Relaxed surfaces of NiC2N2S2 (C2/m)

Miller indices refer to the conventional cell with roughly a = 10.5 Å, b = 3.6 Å, c = 6.2 Å, beta = 107.5°. A slab's termination, or an adsorbate's site, needn't be the most stable one. Unless it was free, the lattice is the bulk crystal's, which may come from another functional.

A (001) slab (4 C, 4 N, 2 Ni and 4 S atoms), relaxed in r2SCAN+rVV10:
14
Lattice="3.6073 0 0 -1.8037 5.1996 0 0 0 22.901" pbc="T T F"
S 0 2.684 6.973
C 0 1.071 7.278
N 1.804 5.133 7.532
Ni 1.804 3.455 8.525
N 1.804 1.777 9.514
C 1.804 0.64 9.767
S 0 4.224 10.071
S 0 0.917 12.83
C 1.804 4.502 13.134
N 1.804 3.365 13.387
Ni 1.804 1.686 14.376
N 1.804 0.008 15.369
C 0 4.071 15.623
S 0 2.458 15.929

A (001) slab with CO added as an adsorbate (13 C, 12 N, 6 Ni, 1 O and 12 S atoms), relaxed in r2SCAN+rVV10 with the first 21 atoms held:
44
Lattice="-5.411 5.1996 0 -5.411 -5.1996 0 0 0 22.901" pbc="T T F"
S -5.411 -2.516 5.723
S -7.215 2.684 5.723
S -3.607 2.684 5.723
C -5.411 -4.129 6.028
C -7.215 1.071 6.028
C -3.607 1.071 6.028
N -7.215 -0.066 6.282
N -3.607 -0.066 6.282
N -5.411 5.133 6.282
Ni -7.215 -1.745 7.275
Ni -3.607 -1.745 7.275
Ni -5.411 3.455 7.275
N -7.215 -3.423 8.264
N -3.607 -3.423 8.264
N -5.411 1.777 8.264
C -9.018 0.64 8.517
C -5.411 0.64 8.517
C -1.804 0.64 8.517
S -9.018 -0.975 8.821
S -5.411 -0.975 8.821
S -1.804 -0.975 8.821
S -5.413 -4.283 11.578
S -7.216 0.915 11.577
S -3.605 0.917 11.579
C -7.214 -0.7 11.883
C -3.606 -0.698 11.882
C -5.414 4.501 11.881
N -7.214 -1.836 12.138
N -3.607 -1.835 12.135
N -5.413 3.364 12.134
Ni -9.022 1.688 13.124
Ni -5.412 1.685 13.121
Ni -1.801 1.687 13.129
N -9.023 0.008 14.111
N -5.409 0.008 14.11
N -1.803 0.008 14.12
C -9.024 -1.13 14.362
C -5.41 -1.127 14.37
C -1.804 -1.129 14.373
S -5.41 -2.74 14.679
S -7.214 2.456 14.674
S -3.609 2.459 14.677
C -7.465 -0.291 17.121
O -8.394 0.068 17.647

A (001) slab (12 C, 12 N, 6 Ni and 12 S atoms), relaxed in r2SCAN+rVV10 with the first 21 atoms held:
42
Lattice="-5.411 5.1996 0 -5.411 -5.1996 0 0 0 22.901" pbc="T T F"
S -5.411 -2.516 5.723
S -7.215 2.684 5.723
S -3.607 2.684 5.723
C -5.411 -4.129 6.028
C -7.215 1.071 6.028
C -3.607 1.071 6.028
N -7.215 -0.066 6.282
N -3.607 -0.066 6.282
N -5.411 5.133 6.282
Ni -7.215 -1.745 7.275
Ni -3.607 -1.745 7.275
Ni -5.411 3.455 7.275
N -7.215 -3.423 8.264
N -3.607 -3.423 8.264
N -5.411 1.777 8.264
C -9.018 0.64 8.517
C -5.411 0.64 8.517
C -1.804 0.64 8.517
S -9.018 -0.975 8.821
S -5.411 -0.975 8.821
S -1.804 -0.975 8.821
S -5.412 -4.281 11.578
S -7.215 0.917 11.577
S -3.607 0.918 11.577
C -7.215 -0.697 11.881
C -3.607 -0.697 11.881
C -5.412 4.503 11.882
N -7.215 -1.834 12.135
N -3.607 -1.834 12.134
N -5.412 3.367 12.135
Ni -9.02 1.689 13.125
Ni -5.412 1.688 13.123
Ni -1.803 1.688 13.125
N -9.019 0.011 14.115
N -5.411 0.009 14.112
N -1.804 0.01 14.117
C -9.02 -1.126 14.366
C -5.411 -1.127 14.369
C -1.805 -1.128 14.37
S -5.411 -2.74 14.675
S -7.215 2.458 14.674
S -3.607 2.461 14.675

A (001) slab (12 C, 12 N, 6 Ni and 12 S atoms), relaxed in HSE06+D4 with the first 21 atoms held:
42
Lattice="-5.411 5.1996 0 -5.411 -5.1996 0 0 0 22.901" pbc="T T F"
S -5.411 -2.516 5.723
S -7.215 2.684 5.723
S -3.607 2.684 5.723
C -5.411 -4.129 6.028
C -7.215 1.071 6.028
C -3.607 1.071 6.028
N -7.215 -0.066 6.282
N -3.607 -0.066 6.282
N -5.411 5.133 6.282
Ni -7.215 -1.745 7.275
Ni -3.607 -1.745 7.275
Ni -5.411 3.455 7.275
N -7.215 -3.423 8.264
N -3.607 -3.423 8.264
N -5.411 1.777 8.264
C -9.018 0.64 8.517
C -5.411 0.64 8.517
C -1.804 0.64 8.517
S -9.018 -0.975 8.821
S -5.411 -0.975 8.821
S -1.804 -0.975 8.821
S -5.411 -4.169 11.56
S -7.215 1.031 11.56
S -3.607 1.031 11.56
C -7.215 -0.583 11.873
C -3.607 -0.583 11.873
C -5.411 4.616 11.873
N -7.215 -1.711 12.124
N -3.607 -1.711 12.124
N -5.411 3.488 12.124
Ni -7.215 -3.409 13.119
Ni -3.607 -3.409 13.119
Ni -5.411 1.79 13.119
N -9.018 0.092 14.123
N -5.411 0.092 14.123
N -1.804 0.092 14.123
C -9.018 -1.036 14.374
C -5.411 -1.036 14.374
C -1.804 -1.036 14.374
S -5.411 -2.65 14.687
S -7.215 2.549 14.687
S -3.607 2.549 14.687

A (001) slab with CO added as an adsorbate (13 C, 12 N, 6 Ni, 1 O and 12 S atoms), relaxed in HSE06+D4 with the first 21 atoms held:
44
Lattice="-5.411 5.1996 0 -5.411 -5.1996 0 0 0 22.901" pbc="T T F"
S -5.411 -2.516 5.723
S -7.215 2.684 5.723
S -3.607 2.684 5.723
C -5.411 -4.129 6.028
C -7.215 1.071 6.028
C -3.607 1.071 6.028
N -7.215 -0.066 6.282
N -3.607 -0.066 6.282
N -5.411 5.133 6.282
Ni -7.215 -1.745 7.275
Ni -3.607 -1.745 7.275
Ni -5.411 3.455 7.275
N -7.215 -3.423 8.264
N -3.607 -3.423 8.264
N -5.411 1.777 8.264
C -9.018 0.64 8.517
C -5.411 0.64 8.517
C -1.804 0.64 8.517
S -9.018 -0.975 8.821
S -5.411 -0.975 8.821
S -1.804 -0.975 8.821
S -5.409 -4.223 11.564
S -7.212 0.976 11.563
S -3.6 0.978 11.564
C -7.211 -0.639 11.876
C -3.601 -0.637 11.875
C -5.409 4.561 11.874
N -7.21 -1.766 12.129
N -3.602 -1.766 12.125
N -5.409 3.433 12.124
Ni -7.208 -3.464 13.126
Ni -3.607 -3.464 13.121
Ni -5.407 1.733 13.118
N -9.019 0.036 14.121
N -5.403 0.037 14.12
N -1.798 0.037 14.13
C -9.019 -1.093 14.37
C -5.404 -1.09 14.377
C -1.799 -1.092 14.38
S -5.405 -2.703 14.692
S -7.209 2.492 14.687
S -3.605 2.494 14.69
C -7.386 -0.258 17.197
O -8.263 0.114 17.789
